Relaxed crystal structures

V15CuC8 (Cm), relaxed in r2SCAN:
{"group": "Cm", "cell": {"a": 8.981, "b": 11.501, "c": 6.683, "beta": 131.65}, "sites": [["V", "2a", 0, 0, 0], ["V", "2a", 0.0855, 0, 0.6761], ["V", "2a", 0.5007, 0, 0.9965], ["V", "4b", 0.0087, 0.2518, 0.0081], ["V", "4b", 0.0883, 0.2521, 0.6789], ["V", "4b", 0.2523, 0.1249, 0.5023], ["V", "4b", 0.2548, 0.3768, 0.5095], ["V", "4b", 0.3353, 0.375, 0.1716], ["V", "4b", 0.338, 0.1236, 0.18], ["Cu", "2a", 0.579, 0, 0.6722], ["C", "2a", 0.0416, 0, 0.3364], ["C", "2a", 0.5461, 0, 0.331], ["C", "4b", 0.0458, 0.2509, 0.3422], ["C", "4b", 0.2944, 0.1255, 0.8409], ["C", "4b", 0.3005, 0.3716, 0.8445]]}

V15WC8 (Cm), relaxed in r2SCAN:
{"group": "Cm", "cell": {"a": 9.026, "b": 11.555, "c": 6.737, "beta": 132.03}, "sites": [["V", "2a", 0, 0, 0], ["V", "2a", 0.0772, 0, 0.6648], ["V", "2a", 0.496, 0, 0.997], ["V", "4b", 0.0779, 0.2493, 0.6646], ["V", "4b", 0.2465, 0.1252, 0.4979], ["V", "4b", 0.2485, 0.3744, 0.4966], ["V", "4b", 0.327, 0.1256, 0.1629], ["V", "4b", 0.3292, 0.3745, 0.1668], ["V", "4b", 0.4985, 0.2497, 0.9984], ["W", "2a", 0.5734, 0, 0.6652], ["C", "2a", 0.0377, 0, 0.3319], ["C", "2a", 0.538, 0, 0.3276], ["C", "4b", 0.0377, 0.2504, 0.3308], ["C", "4b", 0.2875, 0.1248, 0.831], ["C", "4b", 0.2917, 0.3734, 0.8337]]}

V15CoC8 (Cm), relaxed in r2SCAN:
{"group": "Cm", "cell": {"a": 8.929, "b": 11.496, "c": 6.68, "beta": 131.8}, "sites": [["V", "2a", 0, 0, 0], ["V", "2a", 0.0842, 0, 0.673], ["V", "2a", 0.5052, 0, 0.0016], ["V", "4b", 0.006, 0.2498, 0.0065], ["V", "4b", 0.084, 0.2518, 0.6737], ["V", "4b", 0.2552, 0.1243, 0.5044], ["V", "4b", 0.2545, 0.3757, 0.507], ["V", "4b", 0.3322, 0.3755, 0.1688], ["V", "4b", 0.3355, 0.124, 0.1762], ["Co", "2a", 0.5918, 0, 0.6708], ["C", "2a", 0.0425, 0, 0.3358], ["C", "2a", 0.5442, 0, 0.3355], ["C", "4b", 0.0446, 0.2501, 0.34], ["C", "4b", 0.2944, 0.3739, 0.8392], ["C", "4b", 0.2946, 0.1255, 0.8397]]}

V15AgC8 (Cm), relaxed in r2SCAN:
{"group": "Cm", "cell": {"a": 9.056, "b": 11.582, "c": 6.745, "beta": 131.89}, "sites": [["V", "2a", 0, 0, 0], ["V", "2a", 0.0827, 0, 0.6699], ["V", "2a", 0.4954, 0, 0.9954], ["V", "4b", 0.0096, 0.2536, 0.0083], ["V", "4b", 0.0884, 0.2516, 0.6763], ["V", "4b", 0.2453, 0.127, 0.4981], ["V", "4b", 0.2553, 0.3769, 0.5096], ["V", "4b", 0.3358, 0.1238, 0.1739], ["V", "4b", 0.3361, 0.3738, 0.169], ["Ag", "2a", 0.5616, 0, 0.6692], ["C", "2a", 0.0389, 0, 0.3324], ["C", "2a", 0.5459, 0, 0.3216], ["C", "4b", 0.044, 0.2524, 0.3395], ["C", "4b", 0.2918, 0.1252, 0.8374], ["C", "4b", 0.3075, 0.368, 0.8473]]}

V15FeC8 (Cm), relaxed in r2SCAN:
{"group": "Cm", "cell": {"a": 8.965, "b": 11.49, "c": 6.689, "beta": 131.84}, "sites": [["V", "2a", 0, 0, 0], ["V", "2a", 0.0824, 0, 0.6719], ["V", "2a", 0.5017, 0, 0.9987], ["V", "4b", 0.0041, 0.2501, 0.0047], ["V", "4b", 0.0831, 0.2511, 0.6728], ["V", "4b", 0.2527, 0.1244, 0.5027], ["V", "4b", 0.2526, 0.3756, 0.5045], ["V", "4b", 0.3314, 0.3752, 0.1692], ["V", "4b", 0.3333, 0.1242, 0.1736], ["Fe", "2a", 0.5839, 0, 0.6707], ["C", "2a", 0.041, 0, 0.3352], ["C", "2a", 0.5425, 0, 0.3349], ["C", "4b", 0.0427, 0.2501, 0.3381], ["C", "4b", 0.2926, 0.1254, 0.8379], ["C", "4b", 0.2925, 0.3744, 0.8376]]}

V15MoC8 (Cm), relaxed in r2SCAN:
{"group": "Cm", "cell": {"a": 9.024, "b": 11.556, "c": 6.738, "beta": 132.04}, "sites": [["V", "2a", 0, 0, 0], ["V", "2a", 0.0777, 0, 0.6648], ["V", "2a", 0.497, 0, 0.9975], ["V", "4b", 0.0788, 0.2493, 0.6656], ["V", "4b", 0.247, 0.1253, 0.4981], ["V", "4b", 0.2491, 0.3746, 0.4978], ["V", "4b", 0.3277, 0.1254, 0.1633], ["V", "4b", 0.3298, 0.3743, 0.167], ["V", "4b", 0.4998, 0.2494, 0.9993], ["Mo", "2a", 0.5747, 0, 0.6658], ["C", "2a", 0.0382, 0, 0.3319], ["C", "2a", 0.5386, 0, 0.3273], ["C", "4b", 0.0385, 0.2505, 0.3317], ["C", "4b", 0.2883, 0.1248, 0.8315], ["C", "4b", 0.293, 0.373, 0.8347]]}

V15AuC8 (Cm), relaxed in r2SCAN:
{"group": "Cm", "cell": {"a": 9.053, "b": 11.589, "c": 6.753, "beta": 131.96}, "sites": [["V", "2a", 0, 0, 0], ["V", "2a", 0.0824, 0, 0.6694], ["V", "2a", 0.4949, 0, 0.9946], ["V", "4b", 0.0101, 0.2532, 0.0104], ["V", "4b", 0.0882, 0.2516, 0.6756], ["V", "4b", 0.2457, 0.1266, 0.4996], ["V", "4b", 0.2557, 0.3766, 0.5093], ["V", "4b", 0.3358, 0.1237, 0.1735], ["V", "4b", 0.3357, 0.3739, 0.1685], ["Au", "2a", 0.5585, 0, 0.6684], ["C", "2a", 0.0388, 0, 0.3322], ["C", "2a", 0.5466, 0, 0.3219], ["C", "4b", 0.0439, 0.2525, 0.3397], ["C", "4b", 0.2918, 0.1254, 0.8377], ["C", "4b", 0.3077, 0.368, 0.8472]]}

LiV15C8 (Cm), relaxed in r2SCAN:
{"group": "Cm", "cell": {"a": 9.001, "b": 11.483, "c": 6.65, "beta": 131.09}, "sites": [["Li", "2a", 0, 0, 0], ["V", "2a", 0.0901, 0, 0.6801], ["V", "2a", 0.503, 0, 0.9968], ["V", "2a", 0.592, 0, 0.679], ["V", "4b", 0.0834, 0.2473, 0.6732], ["V", "4b", 0.2505, 0.1235, 0.4928], ["V", "4b", 0.2519, 0.3744, 0.5], ["V", "4b", 0.3373, 0.3774, 0.1681], ["V", "4b", 0.3422, 0.1266, 0.1803], ["V", "4b", 0.499, 0.2523, 0.9918], ["C", "2a", 0.0451, 0, 0.3477], ["C", "2a", 0.5486, 0, 0.3393], ["C", "4b", 0.0445, 0.2485, 0.3336], ["C", "4b", 0.2879, 0.3711, 0.8297], ["C", "4b", 0.2959, 0.1252, 0.836]]}

TiV3C2 (Cm), no spin, relaxed in r2SCAN:
{"group": "Cm", "cell": {"a": 9.186, "b": 11.608, "c": 6.755, "beta": 131.29}, "sites": [["V", "2a", 0.0029, 0, 0], ["V", "2a", 0.0965, 0, 0.6865], ["V", "2a", 0.5, 0, 1], ["V", "2a", 0.5872, 0, 0.6768], ["Ti", "4b", 0.0836, 0.2519, 0.6826], ["V", "4b", 0.2465, 0.1239, 0.4999], ["Ti", "4b", 0.2518, 0.3751, 0.4981], ["V", "4b", 0.3386, 0.378, 0.1778], ["V", "4b", 0.3357, 0.1268, 0.1803], ["V", "4b", 0.498, 0.2497, 1.0045], ["C", "2a", 0.0457, 0, 0.342], ["C", "2a", 0.5345, 0, 0.335], ["C", "4b", 0.0378, 0.2469, 0.3335], ["C", "4b", 0.2983, 0.3777, 0.8476], ["C", "4b", 0.2977, 0.1237, 0.8435]]}
